Relaxed surfaces of CsAsSeS5 (Pmn21)

Miller indices refer to the conventional cell with roughly a = 7.7 Å, b = 8.2 Å, c = 7.6 Å. A slab's termination, or an adsorbate's site, needn't be the most stable one. Unless it was free, the lattice is the bulk crystal's, which may come from another functional.

A (320) slab (10 As, 10 Cs, 50 S and 10 Se atoms), relaxed in r2SCAN+rVV10 with the first 34 atoms held:
80
Lattice="7.5571 0 0 0 28.7028 0 0 0 29.4376" pbc="T T F"
S 2.834 20.148 12.527
S 6.612 18.927 12.573
S 6.591 12.051 12.95
Se 0.262 15.305 12.961
As 4.266 7.941 13.081
S 2.834 10.939 13.09
Cs 4.084 14.743 13.32
S 2.812 18.33 13.522
S 5.39 28.69 13.577
S 6.591 2.992 13.747
S 1.611 21.335 13.691
Cs 0.305 6.579 13.949
S 6.612 10.383 14.178
As 0.488 13.381 14.188
Se 4.041 6.017 14.308
S 2.812 9.271 14.319
S 6.612 1.174 14.742
S 2.834 2.395 14.696
S 6.591 23.002 15.119
Se 0.262 26.255 15.13
As 4.266 18.892 15.25
S 2.834 21.89 15.259
Cs 4.084 25.693 15.488
S 2.812 0.578 15.691
S 5.39 10.937 15.746
S 1.611 3.583 15.86
S 6.591 13.942 15.915
Cs 0.305 17.53 16.118
S 6.612 21.333 16.347
As 0.488 24.331 16.357
Se 4.041 16.968 16.476
S 2.812 20.221 16.487
S 6.612 12.125 16.91
S 2.834 13.346 16.865
S 2.579 26.752 7.915
S 6.528 18.873 8.53
Se 0.341 22.149 8.733
S 1.423 28.021 9.047
S 2.746 25.05 9.084
Cs 4.148 21.61 9.18
As 0.539 20.107 9.726
S 6.475 17.222 9.778
S 2.834 9.186 10.337
S 2.712 0.023 10.492
As 4.301 25.789 10.644
S 6.55 1.121 10.751
Se 0.195 4.439 10.866
Cs 4.032 3.783 11.284
S 2.814 7.384 11.361
S 5.333 17.812 11.382
S 1.65 10.416 11.485
S 6.757 20.704 11.52
Cs 0.389 24.377 11.822
S 2.877 27.167 11.843
As 0.451 2.467 11.98
S 6.599 28.168 11.988
Se 4.165 23.991 12.07
S 2.82 4.104 17.45
Se 0.387 8.282 17.368
As 4.229 1.103 17.458
S 6.655 5.106 17.595
Cs 4.167 7.895 17.615
S 2.979 11.568 17.918
S 5.429 21.856 17.952
S 1.554 14.46 18.055
S 6.592 24.888 18.076
Cs 0.254 28.489 18.154
Se 3.973 27.833 18.571
S 2.772 2.448 18.687
As 0.523 6.483 18.793
S 6.491 3.546 18.945
S 6.613 23.086 19.101
As 4.318 12.165 19.711
S 2.696 15.051 19.66
Cs 0.37 10.662 20.257
S 5.201 4.251 20.391
S 6.525 7.223 20.354
Se 4.119 10.124 20.704
S 2.75 13.4 20.908
S 6.357 5.52 21.523

A (311) slab (10 As, 10 Cs, 50 S and 10 Se atoms), relaxed in r2SCAN+rVV10 with the first 33 atoms held:
80
Lattice="11.0538 0 0 -4.4457 18.2562 0 0 0 29.7814" pbc="T T F"
As 1.875 8.321 12.432
Cs 5.37 0.046 12.83
S -1.965 13.382 12.852
Cs -1.763 9.699 13.074
S 6.509 4.838 13.277
As 1.483 1.665 13.585
S -0.471 14.619 13.581
S 8.033 6.163 13.742
S 3.201 6.898 13.708
S -3.824 16.726 13.882
Se 6.251 11.756 14.034
Se 3.303 2.93 14.175
S 4.695 8.251 14.187
S 7.071 3.112 14.26
S -2.3 17.935 14.598
As 7.762 13.319 14.763
S 0.638 13.358 14.781
S 8.368 0.125 15.183
Cs 0.203 5.045 15.161
Cs 4.125 14.697 15.405
S 1.343 9.836 15.608
S 9.862 1.361 15.912
As 7.371 6.664 15.916
S -1.965 11.896 16.039
S 2.866 11.161 16.073
S 6.509 3.468 16.213
Se 1.084 16.755 16.365
Se -1.864 7.929 16.506
S -0.471 13.25 16.518
S 1.905 8.11 16.591
S 8.033 4.677 16.929
As 7.041 0.061 17.094
S 10.971 0.1 17.112
S 8.381 3.379 7.987
S 1.81 13.077 8.016
S -0.981 4.502 8.389
Cs 4.13 18.184 8.836
S 3.08 14.47 8.89
S 2.165 11.34 9.064
Se 5.656 1.989 9.641
S 0.121 3.343 9.687
As 7.219 3.623 10.007
S 3.202 8.375 10.489
Cs 5.889 13.222 10.826
Cs 3.423 4.715 10.939
S 1.214 11.629 10.871
As 2.017 14.867 10.933
S -3.783 18.074 10.889
S 4.756 9.554 11.184
S 2.173 1.142 11.394
S 8.584 2.328 11.351
S -0.827 3.582 11.508
Se 0.352 6.782 11.723
Se 3.771 16.056 11.82
S 2.497 12.844 11.94
S -3.282 16.354 11.924
S 5.818 8.314 12.454
S 3.158 5.169 17.616
Cs 6.12 10.009 17.577
Cs 3.396 1.496 17.814
S 7.267 14.628 18.113
As 2.297 11.668 18.278
S 3.93 16.895 18.346
Se 0.398 3.439 18.427
S 4.72 6.321 18.364
S -2.318 16.055 18.46
S 1.402 8.486 18.552
Se 4.138 12.953 18.679
S 5.435 18.231 18.847
S -3.049 12.965 19.104
S 2.933 9.674 19.267
As 1.719 4.987 19.458
S 5.742 5.02 19.594
Cs 1.031 15.004 19.705
S 3.035 3.543 20.726
As -2.695 16.647 20.706
Se -0.777 17.834 20.917
S 7.626 13.335 21.09
S 4.549 4.842 21.259
S -1.951 14.649 21.681

A (311) slab (16 As, 16 Cs, 80 S and 16 Se atoms), relaxed in r2SCAN+rVV10 with the first 36 atoms held:
128
Lattice="11.0538 0 0 -4.4457 18.2562 0 0 0 36.7744" pbc="T T F"
S 9.862 1.361 15.912
As 7.371 6.664 15.916
S -1.965 11.896 16.039
S 2.866 11.161 16.073
S 6.509 3.468 16.213
Se 1.084 16.755 16.365
Se -1.864 7.929 16.506
S -0.471 13.25 16.518
S 1.905 8.11 16.591
S 8.033 4.677 16.929
As 7.041 0.061 17.094
S 10.971 0.1 17.112
S 3.201 5.123 17.514
Cs 6.091 10.043 17.492
Cs 3.404 1.439 17.736
S 7.23 14.834 17.939
S 4.695 6.36 18.243
As 2.204 11.662 18.247
S -2.3 16.16 18.404
S 3.922 16.894 18.37
S 1.343 8.467 18.544
Se 0.363 3.497 18.696
Se 4.023 12.927 18.837
S 5.416 18.248 18.849
S 7.792 13.109 18.922
S 2.866 9.675 19.26
As 1.875 5.059 19.425
S 5.805 5.099 19.443
S -1.965 10.121 19.845
Cs 0.924 15.041 19.823
Cs 9.291 6.437 20.067
S 6.509 1.577 20.27
S -0.471 11.358 20.574
As -2.962 16.66 20.578
S 8.033 2.902 20.735
S 3.201 3.636 20.701
S 1.886 13.066 7.802
S 8.404 3.226 8.122
S -0.935 4.382 8.156
S 2.217 11.25 8.711
S 2.983 14.415 8.939
Cs 4.138 18.097 9.346
S 0.334 3.386 9.434
Se 5.876 2.115 10.173
As 7.49 3.741 10.212
S -3.358 17.961 10.177
S 3.316 8.259 10.325
S 1.063 11.331 10.42
S 5.062 9.339 10.561
Cs 5.658 13.017 10.878
As 1.715 14.57 10.905
S 2.268 1.031 11.238
Cs 3.43 4.698 11.223
S -3.13 16.161 11.173
S -0.404 3.827 11.316
S 9.015 2.579 11.531
S 2.172 12.455 11.747
S 6.188 8.255 11.917
Se 0.626 7.056 12.05
Se 3.365 15.711 12.032
As 2.241 8.644 12.375
S -1.896 13.306 12.804
S 6.884 16.417 12.948
Cs 0.743 18.227 13.118
As 1.068 1.332 13.235
S 6.553 4.807 13.246
Cs -1.619 9.661 13.292
S -0.385 14.537 13.522
S 8.085 6.106 13.738
S 3.617 7.336 13.695
S 5.26 8.591 13.735
Se 6.285 11.764 14.111
S -2.888 17.499 14.147
Se 2.751 2.555 14.199
S 7.05 3.077 14.269
As -3.219 13.337 14.746
S 0.668 13.295 14.797
S 8.386 0.11 15.159
Cs 0.209 5.047 15.316
S 1.352 9.827 15.582
Cs 4.148 14.686 15.595
S 7.263 13.468 20.882
Se 6.241 8.509 20.953
Se -1.138 17.946 21.07
S 4.689 4.991 21.173
S 2.63 18.11 21.275
S -2.265 14.678 21.573
As 7.759 10.031 21.768
S 0.639 10.075 21.768
Cs 0.225 1.849 22.317
S 3.919 15.165 22.286
Cs 4.156 11.451 22.473
S 1.3 6.466 22.654
As 7.383 3.413 22.932
S -1.967 8.576 22.979
S 5.509 16.302 22.994
S 2.743 7.878 23.147
S 6.545 0.25 23.226
Se 1.125 13.529 23.27
Se 9.163 4.772 23.375
S -0.489 9.936 23.483
S 1.981 4.775 23.648
S 8.068 1.441 23.951
S 6.566 14.927 24.13
As 2.606 15.029 24.191
Cs 6.05 6.774 24.472
S 3.218 1.841 24.664
Cs -1.045 16.42 24.758
S 7.232 11.222 25.136
S 4.769 2.993 25.431
As 2.211 8.335 25.361
S 3.925 13.54 25.386
Se 0.434 0.107 25.469
S -2.365 12.668 25.451
S 1.468 5.12 25.608
Se 4.044 9.657 25.695
S 5.484 14.815 25.872
S 8.004 9.571 26.117
S 2.949 6.367 26.325
As 1.792 1.615 26.513
S 5.81 1.673 26.626
Cs 0.975 11.695 26.627
S 3.121 0.146 27.734
As -2.726 13.264 27.697
Se -0.833 14.497 27.867
S 7.653 9.943 28.108
S 4.626 1.445 28.29
S -1.934 11.28 28.671

A (023) slab (10 As, 10 Cs, 50 S and 10 Se atoms), relaxed in r2SCAN+rVV10 with the first 40 atoms held:
80
Lattice="7.7161 0 0 0 28.533 0 0 0 29.9252" pbc="T T F"
S 3.858 8.645 12.463
S 2.1 20.926 12.639
S 5.616 20.926 12.639
Se 3.858 4.909 12.995
Cs 0 5.038 13.126
As 0 26 13.068
S 1.62 0.366 13.189
S 6.096 0.366 13.189
S 2.238 8.315 13.699
S 5.478 8.315 13.699
Cs 3.858 13.164 13.746
Se 0 13.339 13.805
As 3.858 20.542 14.114
S 1.758 16.311 14.212
S 5.958 16.311 14.212
S 0 19.019 14.487
S 3.858 26.332 14.6
S 2.1 10.08 14.776
S 5.616 10.08 14.776
Se 3.858 22.596 15.131
As 0 15.155 15.204
S 1.62 18.053 15.325
S 6.096 18.053 15.325
Cs 0 22.725 15.263
S 2.238 26.003 15.835
S 5.478 26.003 15.835
Cs 3.858 2.319 15.883
Se 0 2.493 15.941
S 1.758 5.466 16.349
S 5.958 5.466 16.349
As 3.858 9.696 16.25
S 0 8.174 16.624
S 3.858 15.487 16.736
S 2.1 27.768 16.912
S 5.616 27.768 16.912
As 0 4.309 17.341
Se 3.858 11.751 17.268
Cs 0 11.88 17.399
S 1.62 7.208 17.462
S 6.096 7.208 17.462
S 3.858 1.821 8.149
S 2.22 1.556 9.364
S 5.496 1.556 9.364
S 3.858 19.46 10.33
S 2.11 3.328 10.437
S 5.606 3.328 10.437
S 2.223 19.169 11.54
S 5.493 19.169 11.54
Cs 3.858 24.044 11.674
Se 0 24.117 11.79
As 3.858 2.899 11.886
S 1.755 27.164 12.071
S 5.961 27.164 12.071
S 0 1.344 12.355
Cs 3.858 19.958 17.84
S 2.248 15.147 17.989
S 5.468 15.147 17.989
Se 0 20.149 18.126
As 3.858 27.448 18.419
S 1.744 23.06 18.607
S 5.972 23.06 18.607
S 0 25.789 18.799
S 2.112 16.917 19.049
S 5.604 16.917 19.049
Cs 0 0.904 19.258
Se 3.858 1.028 19.326
As 0 21.911 19.588
S 1.636 24.846 19.641
S 6.08 24.846 19.641
Cs 3.858 9.251 19.966
Se 0 9.255 20.187
As 3.858 16.637 20.572
S 1.734 12.147 20.724
S 5.982 12.147 20.724
S 0 14.877 20.923
Cs 0 18.565 21.422
Se 3.858 18.785 21.381
As 0 10.96 21.714
S 1.639 13.933 21.758
S 6.077 13.933 21.758

A (001) slab (4 As, 4 Cs, 20 S and 4 Se atoms), relaxed in r2SCAN+rVV10 with the first 12 atoms held:
32
Lattice="7.7161 0 0 0 8.0671 0 0 0 30.3708" pbc="T T F"
S 2.238 3.506 13.191
S 5.478 3.506 13.191
S 2.1 5.574 13.17
S 5.616 5.574 13.17
Se 3.858 0.244 14.398
Cs 0 0.423 14.441
As 3.858 6.029 14.624
S 0 4.936 15.747
S 1.758 2.493 16.948
S 5.958 2.493 16.948
S 1.62 4.561 16.97
S 6.096 4.561 16.97
S 0 5.01 8.138
S 1.756 2.543 9.342
S 5.96 2.543 9.342
S 1.626 4.613 9.33
S 6.09 4.613 9.33
Cs 3.858 7.65 10.602
As 0 2.161 10.817
Se 0 7.941 10.821
S 3.858 3.135 11.961
Cs 3.858 7.588 18.144
Se 0 7.822 18.188
As 0 2.045 18.387
S 3.858 3.147 19.571
S 2.238 3.5 20.802
S 5.478 3.5 20.802
S 2.117 5.564 20.867
S 5.6 5.564 20.867
Cs 0 0.388 21.757
Se 3.858 0.241 21.928
As 3.858 6.055 22.326

A (311) slab (10 As, 10 Cs, 50 S and 10 Se atoms), relaxed in r2SCAN+rVV10 with the first 45 atoms held:
80
Lattice="11.0538 0 0 -4.4457 18.2562 0 0 0 31.276" pbc="T T F"
S 8.368 3.386 12.427
Cs 0.203 8.306 12.405
Cs 4.125 17.958 12.649
S 1.343 13.097 12.852
S 9.862 4.622 13.157
As 7.371 9.925 13.16
S 2.866 14.423 13.317
S -1.965 15.157 13.283
S 6.509 6.73 13.457
Se 5.53 1.76 13.609
Se -1.864 11.19 13.75
S 1.905 11.372 13.835
S -0.471 16.511 13.762
S 8.033 7.938 14.174
As 7.041 3.322 14.338
S -0.083 3.362 14.356
Cs 6.091 13.304 14.736
S 3.201 8.384 14.758
Cs 3.404 4.7 14.98
S -3.824 18.096 15.183
S 4.695 9.621 15.488
As 2.204 14.923 15.491
S 2.145 1.165 15.648
S 8.368 1.899 15.614
S 1.343 11.728 15.788
Se 0.363 6.758 15.94
S 9.862 3.253 16.093
Se 4.023 16.188 16.081
S -3.262 16.37 16.166
S 2.866 12.936 16.505
As 1.875 8.321 16.669
S 5.805 8.36 16.687
Cs 5.37 0.046 17.067
S -1.965 13.382 17.089
Cs -1.763 9.699 17.311
S 6.509 4.838 17.514
As 1.483 1.665 17.822
S -0.471 14.619 17.819
S 3.201 6.898 17.945
S 8.033 6.163 17.979
S -3.824 16.726 18.119
Se 6.251 11.756 18.271
Se 3.303 2.93 18.412
S 4.695 8.251 18.424
S 7.071 3.112 18.497
S 0.996 3.053 7.637
S 2.276 4.46 8.453
S 1.382 1.305 8.652
S -1.949 16.595 10.048
Cs 5.11 3.331 10.388
S 0.465 1.57 10.481
As 1.236 4.85 10.505
S 6.543 8.084 10.462
Cs -1.819 13.02 10.588
S -0.412 17.795 10.75
S 8.041 9.432 10.967
Se 6.252 15.01 11.321
S 1.738 2.827 11.517
Se 2.947 6.036 11.458
S 7.067 6.382 11.496
As -3.273 16.575 11.985
S 0.651 16.57 12.028
S -2.319 17.942 18.842
S 0.639 13.299 18.974
As 7.788 13.256 19.047
Cs 0.2 4.884 19.344
S 8.375 0.138 19.527
Cs 4.181 14.755 19.627
As 7.605 6.739 20.218
S 9.928 1.249 20.345
S -1.948 11.806 20.262
Se 1.156 16.637 20.295
S 6.614 3.511 20.468
Se -1.472 7.831 20.455
S -0.414 13.124 20.72
S 8.17 4.671 21.162
As 2.47 18.177 21.342
S 6.497 18.144 21.515
S 3.759 16.682 22.592
S 5.311 17.913 23.179

A (311) slab (16 As, 16 Cs, 80 S and 16 Se atoms), relaxed in r2SCAN+rVV10 with the first 43 atoms held:
128
Lattice="11.0538 0 0 -4.4457 18.2562 0 0 0 38.2691" pbc="T T F"
Se 0.363 6.758 15.94
S 9.862 3.253 16.093
Se 4.023 16.188 16.081
S -3.262 16.37 16.166
S 2.866 12.936 16.505
As 1.875 8.321 16.669
S 5.805 8.36 16.687
Cs 5.37 0.046 17.067
S -1.965 13.382 17.089
Cs -1.763 9.699 17.311
S 6.509 4.838 17.514
As 1.483 1.665 17.822
S -0.471 14.619 17.819
S 3.201 6.898 17.945
S 8.033 6.163 17.979
S -3.824 16.726 18.119
Se 6.251 11.756 18.271
Se 3.303 2.93 18.412
S 4.695 8.251 18.424
S 7.071 3.112 18.497
S -2.3 17.935 18.836
As 7.762 13.319 19
S 0.638 13.358 19.018
S 8.368 0.125 19.42
Cs 0.203 5.045 19.398
Cs 4.125 14.697 19.642
S 1.343 9.836 19.845
S 9.862 1.361 20.15
As 7.371 6.664 20.153
S 2.866 11.161 20.31
S -1.965 11.896 20.276
S 6.509 3.468 20.45
Se 1.084 16.755 20.602
Se -1.864 7.929 20.743
S 1.905 8.11 20.828
S -0.471 13.25 20.755
S 8.033 4.677 21.167
As 7.041 0.061 21.331
S 10.971 0.1 21.349
Cs 6.091 10.043 21.729
S 3.201 5.123 21.751
Cs 3.404 1.439 21.973
S 7.23 14.834 22.176
S 0.985 3.037 7.548
S 1.38 1.252 8.488
S 2.217 4.429 8.46
S 6.94 8.237 9.861
S -1.779 16.634 10.026
S -0.031 17.727 10.173
S 0.406 1.415 10.3
Cs 5.027 3.275 10.348
As 1.122 4.706 10.505
S 7.225 6.446 10.837
S 8.264 9.522 10.81
Cs -1.636 13.196 10.964
S 1.63 2.635 11.434
S 1.154 16.647 11.477
Se 2.787 5.873 11.557
Se 6.663 15.421 11.854
As -2.768 17.013 12.127
S 8.425 3.487 12.363
S 1.702 13.066 12.622
S 6.268 6.693 12.654
Cs 0.131 8.195 12.664
As 7.199 9.852 12.871
Cs 4.328 18.072 12.9
S -1.071 4.62 13.135
S 3.108 14.427 13.301
S 0.306 16.992 13.33
S -1.317 15.716 13.405
Se 5.554 1.95 13.632
S 2.111 11.362 13.724
S 7.634 7.766 13.776
Se -2.107 11 13.816
As 7.075 3.552 14.273
S -0.069 3.288 14.357
S 3.228 8.372 14.741
Cs 6.144 13.313 14.964
Cs 3.374 4.689 15.124
S -3.81 18.08 15.149
As 2.247 14.904 15.43
S 4.717 9.625 15.471
S 2.154 1.152 15.616
S 8.257 2.068 15.568
S 1.4 11.758 15.62
S 4.724 6.335 22.482
As 2.224 11.664 22.51
S 3.917 16.885 22.574
S -2.322 16.179 22.662
Se 0.376 3.496 22.792
S 1.378 8.477 22.785
Se 4.048 12.956 22.984
S 5.406 18.231 23.073
S 7.827 13.11 23.163
S 2.921 9.666 23.476
As 1.858 5.015 23.66
S 5.805 5.044 23.691
S -1.855 10.184 24.249
Cs 1 15.149 24.223
Cs 9.226 6.466 24.335
S 6.55 1.573 24.603
S 3.182 3.577 24.899
As -2.913 16.648 24.869
S 8.067 2.937 25.017
Se 6.271 8.683 25.106
S -0.224 11.184 25.063
S 7.305 13.484 25.119
Se -1.107 17.989 25.261
S 4.681 4.913 25.406
S 2.755 18.137 25.605
S -2.219 14.659 25.851
As 7.817 10.05 26.114
Cs 0.217 1.624 26.25
S 0.714 9.699 26.156
Cs 4.191 11.486 26.565
S 3.991 15.109 26.596
As 7.711 3.531 27.263
S 8.975 8.428 27.286
Se 9.71 4.597 27.435
Se 1.191 13.35 27.355
S 5.553 16.193 27.433
S 6.774 0.279 27.579
S -0.425 9.531 27.857
S 8.313 1.487 28.228
As 2.551 14.838 28.42
S 6.579 14.792 28.544
S 3.849 13.305 29.611
S 5.415 14.511 30.214

A (203) slab (10 As, 10 Cs, 50 S and 10 Se atoms), relaxed in r2SCAN+rVV10 with the first 32 atoms held:
80
Lattice="8.0671 0 0 0 27.6457 0 0 0 28.1334" pbc="T T F"
S 3.506 7.555 12.247
S 5.574 7.427 12.305
Se 0.244 9.571 12.372
S 3.131 18.835 12.447
Cs 0.423 23.418 12.408
S 5.574 20.964 12.491
As 6.029 9.694 12.561
S 3.506 20.86 12.585
S 4.561 12.851 13.302
S 2.493 12.723 13.359
Se 7.823 14.867 13.427
Cs 7.644 1.068 13.463
S 4.936 24.131 13.502
S 2.493 26.26 13.546
As 2.038 14.991 13.616
S 4.561 26.156 13.64
S 5.574 18.019 14.414
S 3.506 18.147 14.356
Cs 0.423 6.364 14.518
Se 0.244 20.164 14.482
S 3.131 1.782 14.556
S 5.574 3.911 14.601
S 3.506 3.807 14.694
As 6.029 20.287 14.67
S 4.561 23.443 15.411
S 2.493 23.316 15.469
Se 7.823 25.46 15.536
S 4.936 7.078 15.611
Cs 7.644 11.66 15.572
S 4.561 9.103 15.749
S 2.493 9.207 15.655
As 2.038 25.583 15.725
S 4.145 0.011 7.363
S 3.215 25.816 7.406
S 6.099 27.304 7.947
S 5.662 3.244 8.482
S 4.876 5.159 8.517
Cs 1.328 1.546 8.89
S 2.97 4.858 9.304
S 3.053 25.334 9.415
Cs 7.871 6.913 9.79
S 4.952 24.736 9.967
As 5.808 26.868 10.217
S 3.183 8.173 10.291
S 3.571 10.198 10.288
S 5.648 10.27 10.305
S 5.92 2.761 10.478
Cs 0.419 12.7 10.604
Se 8.015 26.39 10.561
S 4.095 2.142 11.208
S 4.904 13.484 11.356
S 4.526 15.511 11.355
S 2.45 15.623 11.355
Se 0.998 3.959 11.607
As 3.281 4.31 11.597
Cs 7.648 18.046 11.678
Se 0.307 3.1 16.322
S 3.552 1.101 16.447
S 5.608 0.919 16.494
S 3.193 12.427 16.593
S 3.515 14.475 16.703
S 5.593 14.594 16.723
As 6.162 3.188 16.777
Cs 0.448 17.058 16.938
Se 7.751 8.44 17.327
S 2.415 6.242 17.526
S 4.472 6.368 17.489
Cs 7.709 22.349 17.666
As 1.9 8.51 17.818
S 4.895 17.798 17.774
S 4.63 19.853 17.818
S 2.562 20.048 17.847
Se 0.309 13.77 18.387
S 3.593 11.749 18.49
S 5.649 11.607 18.586
As 6.157 13.858 18.888
Se 7.855 19.381 19.639
S 4.522 17.203 19.707
S 2.467 17.173 19.875
As 2.029 19.45 20.051

A (201) slab (8 As, 8 Cs, 40 S and 8 Se atoms), relaxed in r2SCAN+rVV10 with the first 29 atoms held:
64
Lattice="8.0671 0 0 0 16.9699 0 0 0 31.5388" pbc="T T F"
S 4.936 8.022 12.646
S 3.506 13.494 12.927
S 5.574 13.412 13.04
S 5.574 4.772 13.344
S 3.506 4.728 13.477
Cs 7.644 1.74 13.771
Se 7.823 10.187 13.751
As 2.038 10.387 13.853
S 3.131 2.903 14.364
S 4.561 8.375 14.645
S 2.493 8.293 14.758
S 2.493 16.622 15.062
S 4.561 16.579 15.195
Se 0.244 5.067 15.469
Cs 0.423 13.59 15.489
As 6.029 5.268 15.572
S 4.936 14.753 16.082
S 3.506 3.255 16.363
S 5.574 3.173 16.476
S 5.574 11.503 16.78
S 3.506 11.459 16.913
Cs 7.644 8.471 17.207
Se 7.823 16.917 17.187
As 2.038 0.148 17.29
S 3.131 9.634 17.8
S 4.561 15.105 18.081
S 2.493 15.023 18.195
S 2.493 6.383 18.499
S 4.561 6.339 18.631
S 4.92 2.996 7.601
S 2.913 3.21 8.053
S 5.457 1.218 8.492
Cs 1.013 0.336 9.105
S 5.639 14.863 9.836
S 3.568 14.75 9.875
As 2.982 3.794 10.333
S 5.589 1.691 10.503
Se 0.726 3.522 10.631
Cs 7.627 11.926 10.647
S 3.165 13.025 10.936
S 3.636 1.715 11.163
S 2.46 9.834 11.598
S 4.539 9.801 11.679
Se 0.223 15.264 12
As 6.004 15.477 12.07
Cs 0.45 6.762 12.326
Se 0.283 11.851 18.703
As 6.092 11.952 19.019
Cs 0.357 3.347 19.093
S 4.866 4.487 19.532
S 3.585 9.967 19.78
S 5.643 9.849 19.883
S 5.464 1.158 20.336
Se 7.738 6.643 20.332
S 3.408 0.925 20.522
Cs 7.668 15.191 20.641
As 1.899 6.868 20.725
S 3.243 16.007 21.357
S 4.431 4.828 21.509
S 2.372 4.77 21.638
Se 0.265 1.399 22.145
As 6.104 1.591 22.555
S 3.7 16.275 23.341
S 5.76 16.404 23.401

A (103) slab (10 As, 10 Cs, 50 S and 10 Se atoms), relaxed in r2SCAN+rVV10 with the first 42 atoms held:
80
Lattice="8.0671 0 0 0 24.3507 0 0 0 30.8773" pbc="T T F"
Se 7.823 2.427 12.895
Se 0.244 14.602 12.895
S 3.131 6.513 12.979
S 4.936 18.688 12.979
As 2.038 2.497 13.109
As 6.029 14.672 13.109
S 3.506 8.432 13.639
S 5.574 8.557 13.575
S 4.561 20.608 13.639
S 2.493 20.732 13.575
Cs 0.423 10.948 14.133
Cs 7.644 23.123 14.133
S 3.506 5.352 14.644
S 4.561 17.528 14.644
S 5.574 5.214 14.667
S 2.493 17.389 14.667
Se 0.244 7.267 15.289
Se 7.823 19.442 15.289
S 4.936 11.353 15.374
S 3.131 23.528 15.374
As 6.029 7.337 15.503
As 2.038 19.512 15.503
S 3.506 1.097 16.033
S 5.574 1.222 15.97
S 4.561 13.272 16.033
S 2.493 13.397 15.97
Cs 0.423 3.613 16.527
Cs 7.644 15.788 16.527
S 4.561 10.192 17.039
S 3.506 22.368 17.039
S 2.493 10.054 17.061
S 5.574 22.23 17.061
Se 7.823 12.107 17.684
Se 0.244 24.282 17.684
S 4.936 4.018 17.769
S 3.131 16.193 17.769
As 6.029 0.002 17.898
As 2.038 12.177 17.898
S 4.561 5.937 18.428
S 2.493 6.062 18.365
S 3.506 18.113 18.428
S 5.574 18.238 18.365
S 2.325 22.008 7.724
S 3.281 23.756 8.254
S 5.214 23.184 8.731
S 2.164 20.943 9.497
Cs 0.239 0.449 9.694
S 4.028 20.131 9.831
S 4.847 1.931 10.336
S 3.132 13.748 10.561
Se 7.166 21.571 10.842
As 4.924 22.059 10.763
S 4.314 3.858 10.856
S 2.259 3.685 11.103
S 3.485 15.67 11.198
S 5.551 15.837 11.152
Cs 0.441 18.192 11.826
Cs 7.575 5.971 11.938
S 4.7 0.887 12.107
S 3.544 12.576 12.2
S 2.691 0.416 12.271
S 5.617 12.528 12.265
Cs 7.745 8.558 18.837
Cs 0.438 20.585 19.102
S 4.531 2.861 19.431
S 5.61 14.873 19.436
S 3.551 15.026 19.414
S 2.468 2.784 19.504
Se 7.796 4.829 19.938
Se 0.302 16.992 19.851
S 4.895 21.065 20.213
As 1.982 4.911 20.317
As 6.14 17.001 20.282
S 4.637 23.03 20.816
S 2.572 23.232 20.86
Cs 7.697 1.087 21.191
S 4.493 19.973 21.91
S 2.434 19.922 22.034
Se 7.837 22.113 22.396
As 2.011 22.068 22.816
